Relaxed structures from a DFT study of these cases:
- tetrakis(dimethylamido)hafnium adsorbed on a full inhibitor layer of isopropanol (bound by iPrOH → C3H7O* + ½ H2; 3.8 per nm²) on bare Ru(0001)
- the reaction Hf(NMe2)4 → C8H23HfN4* + H* (by C-H scission; Hf(NMe2)4 = tetrakis(dimethylamido)hafnium) at a full inhibitor layer of isopropanol (bound by iPrOH → C3H7O* + ½ H2; 3.8 per nm²) on bare Ru(0001)
- the reaction [C3H7O]* + Hf(NMe2)4 → NMe2* + [C3H7O]Hf(NMe2)3 (Hf(NMe2)4 = tetrakis(dimethylamido)hafnium) at a full inhibitor layer of isopropanol (bound by iPrOH → C3H7O* + ½ H2; 3.8 per nm²) on bare Ru(0001)
- tetrakis(dimethylamido)hafnium adsorbed on a full inhibitor layer of isopropanol (bound by iPrOH → C3H7O* + ½ H2; 3.8 per nm²), less one molecule per cell, on bare Ru(0001)
- the reaction Hf(NMe2)4 → C8H23HfN4* + H* (by C-H scission; Hf(NMe2)4 = tetrakis(dimethylamido)hafnium) at a full inhibitor layer of isopropanol (bound by iPrOH → C3H7O* + ½ H2; 3.8 per nm²), less one molecule per cell, on bare Ru(0001)
- the reaction [C3H7O]* + Hf(NMe2)4 → NMe2* + [C3H7O]Hf(NMe2)3 (Hf(NMe2)4 = tetrakis(dimethylamido)hafnium) at a full inhibitor layer of isopropanol (bound by iPrOH → C3H7O* + ½ H2; 3.8 per nm²), less one molecule per cell, on bare Ru(0001)
- the reaction Hf(NMe2)4 → Hf(NMe2)3* + NMe2* (Hf(NMe2)4 = tetrakis(dimethylamido)hafnium) at a full inhibitor layer of isopropanol (bound by iPrOH → C3H7O* + ½ H2; 3.8 per nm²), less one molecule per cell, on bare Ru(0001)

They can include metastable forms and reference structures, such as a clean host or a free molecule. Learned potentials proposed many of the starting structures, and made any amorphous part.

A slab (C26H66HfN4O6Ru100), relaxed in r2SCAN+rVV10 with the first 50 atoms held:
203
Lattice="13.485 0 0 -6.7425 11.6784 0 0 0 30" pbc="T T F"
Ru 0 1.557 6
Ru 2.697 1.557 6
Ru 5.394 1.557 6
Ru 8.091 1.557 6
Ru 10.788 1.557 6
Ru -1.349 3.893 6
Ru 1.348 3.893 6
Ru 4.045 3.893 6
Ru 6.742 3.893 6
Ru 9.439 3.893 6
Ru -2.697 6.229 6
Ru 0 6.229 6
Ru 2.697 6.229 6
Ru 5.394 6.229 6
Ru 8.091 6.229 6
Ru -4.046 8.564 6
Ru -1.349 8.564 6
Ru 1.348 8.564 6
Ru 4.045 8.564 6
Ru 6.742 8.564 6
Ru -5.394 10.9 6
Ru -2.697 10.9 6
Ru 0 10.9 6
Ru 2.697 10.9 6
Ru 5.394 10.9 6
Ru 1.348 0.779 8.126
Ru 4.045 0.779 8.126
Ru 6.742 0.779 8.126
Ru 9.439 0.779 8.126
Ru 12.136 0.779 8.126
Ru 0 3.114 8.126
Ru 2.697 3.114 8.126
Ru 5.394 3.114 8.126
Ru 8.091 3.114 8.126
Ru 10.788 3.114 8.126
Ru -1.349 5.45 8.126
Ru 1.348 5.45 8.126
Ru 4.045 5.45 8.126
Ru 6.742 5.45 8.126
Ru 9.439 5.45 8.126
Ru -2.697 7.786 8.126
Ru 0 7.786 8.126
Ru 2.697 7.786 8.126
Ru 5.394 7.786 8.126
Ru 8.091 7.786 8.126
Ru -4.046 10.121 8.126
Ru -1.349 10.121 8.126
Ru 1.348 10.121 8.126
Ru 4.045 10.121 8.126
Ru 6.742 10.121 8.126
Ru 10.787 1.562 10.211
Ru 1.358 3.9 10.217
Ru -2.693 6.232 10.239
Ru 8.09 6.218 10.239
Ru -4.042 8.574 10.249
Ru 4.047 8.55 10.217
Ru -5.386 10.897 10.216
Ru -0.009 10.901 10.218
Ru 0.004 1.563 10.271
Ru 2.697 1.569 10.259
Ru 5.408 1.562 10.256
Ru 8.081 1.556 10.266
Ru -1.354 3.892 10.267
Ru 4.044 3.876 10.261
Ru 6.742 3.9 10.256
Ru 9.445 3.892 10.266
Ru 0.005 6.233 10.256
Ru 2.683 6.237 10.271
Ru 5.41 6.236 10.261
Ru -1.347 8.567 10.266
Ru 1.356 8.56 10.27
Ru 6.733 8.552 10.282
Ru -2.697 10.884 10.27
Ru 2.692 10.902 10.268
Ru 5.392 10.902 10.262
Ru 1.345 0.731 12.306
Ru 4.043 0.833 12.279
Ru 6.74 0.775 12.331
Ru 9.472 0.797 12.305
Ru 12.097 0.802 12.3
Ru 0.054 3.148 12.308
Ru 2.71 3.103 12.333
Ru 5.41 3.122 12.31
Ru 8.041 3.136 12.291
Ru 10.792 3.108 12.329
Ru 4.094 5.427 12.28
Ru 6.713 5.427 12.311
Ru -1.357 5.454 12.288
Ru 1.35 5.463 12.341
Ru 9.447 5.473 12.31
Ru 0.024 7.728 12.295
Ru 8.107 7.729 12.304
Ru -2.704 7.78 12.313
Ru 2.698 7.788 12.345
Ru 5.392 7.782 12.341
Ru -1.348 10.118 12.316
Ru 4.047 10.075 12.29
Ru 6.78 10.149 12.291
Ru -4.054 10.15 12.325
Ru 1.3 10.151 12.302
O 10.79 1.547 13.835
O 4.063 8.611 13.835
O 1.441 3.933 13.853
O -4.001 6.986 13.859
O -5.497 10.915 13.867
O -0.081 10.912 13.85
H 4.596 0.339 14.973
H -2.563 5.096 15.003
H 3.641 4.765 15.107
H -1.737 6.66 15.142
H -0.55 1.841 15.233
H 8.32 5.064 15.212
H 2.657 10.378 15.154
C -5.878 11.019 15.25
H 6.572 11.388 15.241
H 1.854 1.243 15.336
H 5.985 1.379 15.308
C 10.816 1.51 15.272
H 3.523 3.016 15.286
C 1.62 4.039 15.283
H 1.424 6.18 15.291
C -3.872 6.769 15.268
C 4.14 8.83 15.256
H 7.157 8.914 15.255
H -1.893 9.479 15.261
C -0.32 10.943 15.269
H 8.666 1.575 15.43
H -0.271 8.787 15.369
H 4.97 9.534 15.398
H 10.871 0.446 15.543
H 9.463 3.156 15.455
H -1.502 3.297 15.537
H -0.096 5.31 15.505
C -2.565 6.059 15.527
H 5.296 7.028 15.471
H 2.015 8.773 15.536
C 5.509 0.432 15.574
C 3.093 3.965 15.616
H 7.49 6.579 15.56
H 1.103 3.178 15.717
H -3.832 7.76 15.733
C 2.847 9.46 15.718
C -0.901 9.613 15.707
H 0.657 11.099 15.743
C 9.538 2.121 15.801
C 12.057 2.229 15.754
C 0.961 5.311 15.769
C 8.401 6.01 15.757
C 1.767 0.338 15.941
H 3.586 6.853 15.893
C 4.447 7.522 15.95
C 7.661 9.65 15.887
H -4.783 9.35 16.006
H -3.977 11.593 16.068
H 5.232 0.447 16.631
H 6.119 4.638 16.617
H -2.414 5.885 16.594
H 3.242 4.07 16.694
H 12.187 2.095 16.831
H 8.469 5.799 16.827
H -0.985 9.573 16.796
H 2.889 9.693 16.785
H 1.372 0.602 16.925
H 9.533 2.113 16.895
H 7.263 3.329 16.905
H 1.054 5.4 16.855
H 7.189 9.658 16.874
H 4.684 7.697 17.002
H 5.526 3.029 17.065
C 6.319 3.767 17.257
H 8.6 0.073 17.794
H 7.125 1.046 17.806
H -1.925 4.619 18.27
C 7.869 0.573 18.449
H -3.44 6.631 18.405
H 4.959 5.666 18.569
N 6.397 4.121 18.662
H 4.313 4.083 19.021
H 0.621 11.463 19.029
C 5.185 4.747 19.132
H 11.121 3.183 19.195
C -2.412 4.275 19.194
N 8.499 1.55 19.304
N 9.701 4.728 19.286
C 9.609 6.173 19.305
H 8.564 6.495 19.362
H 10.347 0.536 19.552
Hf 8.082 3.526 19.628
H -1.803 4.641 20.035
C 9.515 0.948 20.145
H 5.276 5.008 20.188
H -3.346 6.601 20.17
H 9.109 0.127 20.755
H 9.939 1.685 20.837
H 6.304 2.201 21.447
N 7.684 3.782 21.599
H 8.99 5.342 22.089
C 6.709 2.891 22.196
H 5.861 3.443 22.627
C 8.248 4.697 22.564
H 7.148 2.282 23
H 7.477 5.339 23.015
H 8.744 4.162 23.389

A slab (C26H66HfN4O6Ru100), relaxed in r2SCAN+rVV10 with the first 50 atoms held:
203
Lattice="13.485 0 0 -6.7425 11.6784 0 0 0 30" pbc="T T F"
Ru 0 1.557 6
Ru 2.697 1.557 6
Ru 5.394 1.557 6
Ru 8.091 1.557 6
Ru 10.788 1.557 6
Ru -1.349 3.893 6
Ru 1.348 3.893 6
Ru 4.045 3.893 6
Ru 6.742 3.893 6
Ru 9.439 3.893 6
Ru -2.697 6.229 6
Ru 0 6.229 6
Ru 2.697 6.229 6
Ru 5.394 6.229 6
Ru 8.091 6.229 6
Ru -4.046 8.564 6
Ru -1.349 8.564 6
Ru 1.348 8.564 6
Ru 4.045 8.564 6
Ru 6.742 8.564 6
Ru -5.394 10.9 6
Ru -2.697 10.9 6
Ru 0 10.9 6
Ru 2.697 10.9 6
Ru 5.394 10.9 6
Ru 1.348 0.779 8.126
Ru 4.045 0.779 8.126
Ru 6.742 0.779 8.126
Ru 9.439 0.779 8.126
Ru 12.136 0.779 8.126
Ru 0 3.114 8.126
Ru 2.697 3.114 8.126
Ru 5.394 3.114 8.126
Ru 8.091 3.114 8.126
Ru 10.788 3.114 8.126
Ru -1.349 5.45 8.126
Ru 1.348 5.45 8.126
Ru 4.045 5.45 8.126
Ru 6.742 5.45 8.126
Ru 9.439 5.45 8.126
Ru -2.697 7.786 8.126
Ru 0 7.786 8.126
Ru 2.697 7.786 8.126
Ru 5.394 7.786 8.126
Ru 8.091 7.786 8.126
Ru -4.046 10.121 8.126
Ru -1.349 10.121 8.126
Ru 1.348 10.121 8.126
Ru 4.045 10.121 8.126
Ru 6.742 10.121 8.126
Ru 10.788 1.562 10.21
Ru 1.358 3.9 10.217
Ru -2.693 6.231 10.242
Ru 8.091 6.218 10.24
Ru 4.048 8.548 10.217
Ru -4.041 8.573 10.249
Ru -5.385 10.896 10.216
Ru -0.009 10.901 10.217
Ru 0.003 1.562 10.271
Ru 2.696 1.571 10.258
Ru 5.41 1.564 10.257
Ru 8.081 1.554 10.266
Ru -1.356 3.891 10.266
Ru 4.044 3.873 10.263
Ru 6.741 3.9 10.258
Ru 9.446 3.893 10.27
Ru 0.004 6.233 10.254
Ru 2.682 6.238 10.271
Ru 5.413 6.235 10.26
Ru -1.346 8.568 10.269
Ru 1.357 8.559 10.27
Ru 6.734 8.551 10.279
Ru -2.695 10.882 10.272
Ru 2.693 10.901 10.265
Ru 5.392 10.903 10.263
Ru 1.346 0.728 12.303
Ru 4.043 0.834 12.28
Ru 6.74 0.775 12.334
Ru 9.472 0.793 12.302
Ru 12.099 0.802 12.303
Ru 0.052 3.148 12.31
Ru 2.71 3.101 12.337
Ru 5.408 3.12 12.314
Ru 8.04 3.137 12.294
Ru 10.792 3.113 12.334
Ru 4.095 5.425 12.279
Ru 6.714 5.426 12.313
Ru -1.357 5.452 12.288
Ru 1.348 5.462 12.336
Ru 9.449 5.468 12.323
Ru 0.022 7.726 12.298
Ru 8.113 7.729 12.306
Ru -2.698 7.779 12.317
Ru 2.699 7.787 12.346
Ru 5.397 7.779 12.339
Ru -1.348 10.118 12.323
Ru 4.047 10.075 12.292
Ru 6.78 10.146 12.294
Ru -4.051 10.151 12.327
Ru 1.304 10.151 12.304
O 10.775 1.546 13.83
O 4.08 8.599 13.831
O -0.06 10.908 13.844
O 1.425 3.947 13.854
O -4.011 6.996 13.853
O -5.512 10.926 13.869
H 3.615 4.771 15.106
H 4.693 0.362 15.157
H 1.662 1.425 15.156
H 1.424 6.258 15.212
H 2.783 10.413 15.151
C -5.905 11.13 15.237
H 6.526 11.439 15.198
H 6.132 1.373 15.303
H 8.589 1.47 15.277
C 10.741 1.524 15.267
C 1.572 4.112 15.283
H -2.671 5.209 15.255
H -1.824 6.764 15.306
C -3.963 6.913 15.281
H -0.225 8.773 15.346
C 4.193 8.8 15.251
H -1.833 9.508 15.33
C -0.224 10.93 15.275
H -0.644 1.941 15.35
H 3.444 3.038 15.375
H 9.286 3.09 15.4
H 8.257 5.186 15.417
H -0.121 5.427 15.395
H 7.385 6.717 15.369
H 5.228 6.922 15.436
H 7.279 9.009 15.439
H 5.066 9.452 15.384
H -1.669 3.369 15.499
C 5.669 0.446 15.648
H 10.851 0.469 15.554
C 3.037 4.016 15.647
H -3.936 7.945 15.641
H 2.078 8.854 15.604
C 9.401 2.051 15.726
H 1.024 3.284 15.744
C 0.925 5.415 15.701
C -2.687 6.214 15.688
C 2.948 9.504 15.736
C -0.816 9.611 15.726
H 0.783 11.047 15.693
C 1.68 0.56 15.821
C 11.917 2.32 15.788
C 8.272 6.221 15.77
H 2.717 0.23 15.917
H 3.519 6.866 15.889
C 4.425 7.471 15.933
C 7.71 9.836 16.008
H -4.721 9.624 16.195
H 6.871 3.527 16.414
H 5.522 0.499 16.732
H 3.172 4.175 16.721
H 1.311 0.852 16.808
H 9.313 2.006 16.814
H 0.979 5.538 16.786
H -2.611 6.138 16.777
H -0.847 9.56 16.818
H 3.04 9.765 16.793
H 11.98 2.253 16.878
H 8.221 6.227 16.862
H 4.694 7.621 16.982
H 7.199 9.909 16.972
H 5.346 3.003 17.131
C 6.247 3.59 17.319
H 5.947 4.645 17.429
H 8.011 0.266 17.783
H 8.801 3.945 17.925
H -3.036 11.102 17.914
H 3.158 1.937 18.001
N 6.944 3.1 18.491
H 1.385 10.309 18.453
C 1.601 11.371 18.652
H 2.698 11.473 18.716
C 8.117 3.897 18.785
C -2.674 11.214 18.948
C 3.514 1.883 19.04
H 7.858 4.935 19.05
H -1.867 10.495 19.102
N 4.54 0.873 19.214
H 3.901 2.881 19.297
H 8.681 3.474 19.622
H -3.507 10.939 19.613
H 2.643 1.698 19.687
Hf 6.31 1.654 19.798
N 7.684 0.152 19.855
H 1.171 10.022 20.927
C 1.382 11.098 21.022
H 2.467 11.199 21.181
N 6.112 2.323 21.714
H 8.117 2.961 21.767
H 0.874 11.463 21.917
H 4.11 1.782 22.021
C 7.218 2.962 22.393
C 4.932 2.271 22.548
H 6.999 4.009 22.654
H 4.595 3.277 22.845
H 7.475 2.437 23.326
H 5.117 1.708 23.476

A slab (C18H42O6Ru100), relaxed in r2SCAN+rVV10 with the first 50 atoms held:
166
Lattice="13.485 0 0 -6.7425 11.6784 0 0 0 25" pbc="T T F"
Ru 0 1.557 6
Ru 2.697 1.557 6
Ru 5.394 1.557 6
Ru 8.091 1.557 6
Ru 10.788 1.557 6
Ru -1.349 3.893 6
Ru 1.348 3.893 6
Ru 4.045 3.893 6
Ru 6.742 3.893 6
Ru 9.439 3.893 6
Ru -2.697 6.229 6
Ru 0 6.229 6
Ru 2.697 6.229 6
Ru 5.394 6.229 6
Ru 8.091 6.229 6
Ru -4.046 8.564 6
Ru -1.349 8.564 6
Ru 1.348 8.564 6
Ru 4.045 8.564 6
Ru 6.742 8.564 6
Ru -5.394 10.9 6
Ru -2.697 10.9 6
Ru 0 10.9 6
Ru 2.697 10.9 6
Ru 5.394 10.9 6
Ru 1.348 0.779 8.126
Ru 4.045 0.779 8.126
Ru 6.742 0.779 8.126
Ru 9.439 0.779 8.126
Ru 12.136 0.779 8.126
Ru 0 3.114 8.126
Ru 2.697 3.114 8.126
Ru 5.394 3.114 8.126
Ru 8.091 3.114 8.126
Ru 10.788 3.114 8.126
Ru -1.349 5.45 8.126
Ru 1.348 5.45 8.126
Ru 4.045 5.45 8.126
Ru 6.742 5.45 8.126
Ru 9.439 5.45 8.126
Ru -2.697 7.786 8.126
Ru 0 7.786 8.126
Ru 2.697 7.786 8.126
Ru 5.394 7.786 8.126
Ru 8.091 7.786 8.126
Ru -4.046 10.121 8.126
Ru -1.349 10.121 8.126
Ru 1.348 10.121 8.126
Ru 4.045 10.121 8.126
Ru 6.742 10.121 8.126
Ru 10.79 1.564 10.216
Ru 1.366 3.897 10.249
Ru 4.048 3.885 10.248
Ru -2.691 6.22 10.25
Ru -0.002 6.221 10.22
Ru 8.09 6.22 10.237
Ru 4.05 8.56 10.217
Ru -5.386 10.902 10.223
Ru -0.008 10.901 10.22
Ru 0.006 1.551 10.259
Ru 2.69 1.568 10.253
Ru 5.405 1.563 10.259
Ru 8.078 1.554 10.273
Ru -1.362 3.906 10.256
Ru 6.739 3.898 10.255
Ru 9.441 3.894 10.263
Ru 2.699 6.228 10.259
Ru 5.405 6.229 10.255
Ru -4.046 8.578 10.25
Ru -1.345 8.567 10.284
Ru 1.352 8.562 10.283
Ru 6.734 8.561 10.276
Ru -2.699 10.883 10.272
Ru 2.694 10.901 10.273
Ru 5.392 10.903 10.277
Ru 1.35 0.777 12.325
Ru 4.043 0.825 12.276
Ru 6.728 0.779 12.346
Ru 9.48 0.808 12.306
Ru 12.095 0.813 12.31
Ru 0.048 3.094 12.269
Ru 2.708 3.109 12.303
Ru 5.397 3.121 12.316
Ru 8.034 3.136 12.292
Ru 10.787 3.112 12.302
Ru -1.313 5.432 12.32
Ru 1.354 5.447 12.307
Ru 4.051 5.395 12.287
Ru 6.71 5.435 12.301
Ru 9.442 5.468 12.318
Ru 0.011 7.72 12.316
Ru 8.115 7.731 12.294
Ru -2.744 7.802 12.307
Ru 2.742 7.799 12.317
Ru 5.389 7.782 12.321
Ru -1.339 10.12 12.327
Ru 4.05 10.077 12.31
Ru -4.051 10.157 12.33
Ru 1.306 10.153 12.31
Ru 6.794 10.162 12.31
O -0.043 10.883 13.845
O 10.733 1.679 13.875
O 0.049 6.094 13.865
O 9.4 7.011 13.856
O 4.144 8.578 13.852
O -5.494 11.027 13.913
H 1.492 1.78 14.966
H 8.541 2.535 15.005
H 9.647 3.905 14.985
H -1.419 3.593 15.114
H 7.086 6.953 15.104
H 1.062 3.98 15.156
H 2.274 5.258 15.164
C 4.5 8.728 15.24
H 5.553 9.033 15.228
H -2.055 9.858 15.225
H 3.788 10.744 15.232
H 6.551 11.632 15.216
C 10.627 2.026 15.268
C 0.236 5.962 15.292
C 9.213 7.188 15.265
H 1.404 7.747 15.305
C -0.123 10.816 15.284
C -5.858 11.408 15.257
H 4.845 6.605 15.381
H -4.333 8.268 15.41
H -2.102 11.62 15.356
H 8.341 0.384 15.482
H -0.715 2.027 15.532
C 9.441 2.947 15.467
H 7.942 5.461 15.503
H 6.797 1.252 15.577
C 1.317 4.947 15.592
H -2.174 7.173 15.621
H -0.308 8.004 15.648
H 0.408 9.905 15.569
H 2.728 0.748 15.685
C 1.659 0.963 15.673
C 11.918 2.683 15.705
H -0.713 5.602 15.697
C 7.913 6.539 15.688
C -1.576 10.723 15.693
H 10.477 1.086 15.814
H -2.946 5.594 15.847
C 0.537 7.34 15.832
H 2.609 9.572 15.838
C 3.668 9.841 15.836
C 7.322 0.338 15.865
H 7.42 9.343 15.853
C -3.061 6.668 16
C 4.362 7.401 15.955
H 3.314 7.141 16.095
C -5.617 10.266 16.219
H -4.544 10.109 16.359
H 9.247 3.11 16.531
H 1.355 1.285 16.672
H 1.429 4.826 16.674
H -1.603 2.948 16.765
H 7.721 6.711 16.75
H -1.665 10.645 16.78
H 0.743 7.317 16.906
H 4.837 7.457 16.938
H 3.979 10.05 16.863
H 7.357 0.273 16.955
H -3.148 6.864 17.072
H -6.058 10.501 17.192

A slab (C26H66HfN4O6Ru100), relaxed in r2SCAN+rVV10 with the first 50 atoms held:
203
Lattice="13.485 0 0 -6.7425 11.6784 0 0 0 30" pbc="T T F"
Ru 0 1.557 6
Ru 2.697 1.557 6
Ru 5.394 1.557 6
Ru 8.091 1.557 6
Ru 10.788 1.557 6
Ru -1.349 3.893 6
Ru 1.348 3.893 6
Ru 4.045 3.893 6
Ru 6.742 3.893 6
Ru 9.439 3.893 6
Ru -2.697 6.229 6
Ru 0 6.229 6
Ru 2.697 6.229 6
Ru 5.394 6.229 6
Ru 8.091 6.229 6
Ru -4.046 8.564 6
Ru -1.349 8.564 6
Ru 1.348 8.564 6
Ru 4.045 8.564 6
Ru 6.742 8.564 6
Ru -5.394 10.9 6
Ru -2.697 10.9 6
Ru 0 10.9 6
Ru 2.697 10.9 6
Ru 5.394 10.9 6
Ru 1.348 0.779 8.126
Ru 4.045 0.779 8.126
Ru 6.742 0.779 8.126
Ru 9.439 0.779 8.126
Ru 12.136 0.779 8.126
Ru 0 3.114 8.126
Ru 2.697 3.114 8.126
Ru 5.394 3.114 8.126
Ru 8.091 3.114 8.126
Ru 10.788 3.114 8.126
Ru -1.349 5.45 8.126
Ru 1.348 5.45 8.126
Ru 4.045 5.45 8.126
Ru 6.742 5.45 8.126
Ru 9.439 5.45 8.126
Ru -2.697 7.786 8.126
Ru 0 7.786 8.126
Ru 2.697 7.786 8.126
Ru 5.394 7.786 8.126
Ru 8.091 7.786 8.126
Ru -4.046 10.121 8.126
Ru -1.349 10.121 8.126
Ru 1.348 10.121 8.126
Ru 4.045 10.121 8.126
Ru 6.742 10.121 8.126
Ru 10.79 1.564 10.207
Ru 4.055 3.883 10.244
Ru 6.742 3.904 10.238
Ru 5.403 6.226 10.249
Ru 8.086 6.222 10.235
Ru 4.043 8.556 10.218
Ru -5.388 10.901 10.22
Ru -0.01 10.894 10.224
Ru 0.002 1.557 10.263
Ru 2.686 1.57 10.265
Ru 5.403 1.581 10.259
Ru 8.078 1.554 10.255
Ru -1.358 3.898 10.251
Ru 1.349 3.909 10.255
Ru 9.453 3.895 10.266
Ru -2.69 6.226 10.252
Ru 0.002 6.221 10.254
Ru 2.68 6.229 10.261
Ru -4.045 8.577 10.253
Ru -1.358 8.564 10.276
Ru 1.354 8.555 10.268
Ru 6.735 8.56 10.264
Ru -2.707 10.892 10.294
Ru 2.696 10.891 10.261
Ru 5.387 10.9 10.273
Ru 6.761 0.737 12.286
Ru 1.327 0.764 12.315
Ru 4.062 0.821 12.313
Ru 9.465 0.789 12.272
Ru 12.093 0.806 12.304
Ru 0.027 3.108 12.278
Ru 2.673 3.111 12.287
Ru 8.076 3.126 12.29
Ru 10.777 3.103 12.324
Ru -1.35 5.413 12.295
Ru 4.07 5.415 12.273
Ru 6.697 5.446 12.317
Ru 9.449 5.475 12.317
Ru 8.11 7.729 12.29
Ru -2.726 7.778 12.313
Ru 0.002 7.756 12.29
Ru 2.726 7.787 12.311
Ru 5.397 7.78 12.302
Ru -4.07 10.144 12.326
Ru -1.322 10.116 12.31
Ru 1.304 10.146 12.308
Ru 4.045 10.067 12.311
Ru 6.785 10.151 12.3
Ru 1.322 5.439 12.371
Ru 5.392 3.085 12.479
H 6.727 3.933 13.418
O 10.67 1.564 13.833
O 4.12 8.52 13.826
O 9.369 6.992 13.877
O -0.083 10.751 13.929
O -5.561 11.026 13.902
H 4.279 1.229 14.199
C 5.053 2.104 14.374
O 1.251 5.255 14.358
H -0.81 5.267 14.54
H -0.114 7.611 14.473
H 2.656 3.077 14.626
H 3.679 4.53 14.566
H 5.966 1.575 14.659
H 8.255 1.667 14.689
H -2.055 9.188 14.893
H 0.998 1.768 15.022
H 8.929 3.265 15.039
H 7.032 7.346 14.952
C 0.121 5.556 15.11
C 10.325 1.639 15.225
C 3.424 3.653 15.186
H 4.893 6.388 15.162
C 4.312 8.455 15.25
C -6.002 11.328 15.242
H 6.387 11.419 15.19
C 8.935 2.215 15.349
H 7.446 5.665 15.27
C 9.13 7.01 15.289
C -0.24 10.286 15.284
H 3.167 6.65 15.445
C 0.066 7.038 15.403
H 5.334 8.815 15.43
H 0.334 9.362 15.352
H -2.31 10.866 15.364
N 4.577 2.845 15.494
H 11.435 3.441 15.481
H 3.405 10.377 15.454
H 10.333 0.606 15.596
H 2.43 0.923 15.627
C 7.673 6.698 15.557
H -4.127 8.029 15.621
C -1.699 9.981 15.558
C 1.339 0.966 15.682
H 9.829 5.017 15.655
H -2.394 6.247 15.69
C 4.169 7.018 15.688
H 2.307 9.029 15.749
H -1.128 1.975 15.829
H 1.029 7.35 15.81
H 7.476 9.25 15.771
C 11.381 2.448 15.933
C 3.324 9.387 15.908
C -3.423 6.035 15.969
H 1.383 11.488 16.031
H 2.917 4.031 16.083
H -0.725 7.313 16.104
H 0.332 3.713 16.22
H -4.537 10.119 16.243
C -5.624 10.19 16.16
H 6.529 0.519 16.323
C 0.348 11.26 16.281
H 8.548 2.135 16.364
C 0.154 4.77 16.413
H 7.429 6.846 16.614
H -1.838 9.668 16.598
H 1.053 1.201 16.712
H 4.339 6.915 16.761
H 11.152 2.554 16.997
H -0.782 4.878 16.966
H 0.963 5.154 17.035
H 3.511 9.465 16.982
H 3.927 0.229 17.13
H -3.518 6.101 17.056
H 7.446 10.35 17.159
H 0.33 10.809 17.277
H 7.604 4.726 17.373
Hf 5.092 3.12 17.518
H 8.938 3.629 17.682
N 7.014 2.855 18.14
C 7.959 3.952 18.058
C 3.768 0.365 18.198
H 2.677 5.942 18.224
H 2.487 4.179 18.276
H 2.708 0.159 18.41
N 4.481 4.844 18.434
H 8.442 1.341 18.526
N 4.144 1.698 18.602
C 3.064 5.017 18.678
H -2.384 11.279 18.728
H 4.942 6.874 18.816
H 6.308 5.76 18.938
C 7.532 1.783 18.964
H 8.129 4.416 19.042
H 6.791 0.991 19.073
C 5.24 5.86 19.127
H 2.849 5.066 19.757
C 3.914 1.9 20.021
H 7.801 2.144 19.968
H 5.083 5.806 20.216
H 2.852 1.775 20.277
H 4.221 2.903 20.327
H 4.482 1.175 20.623
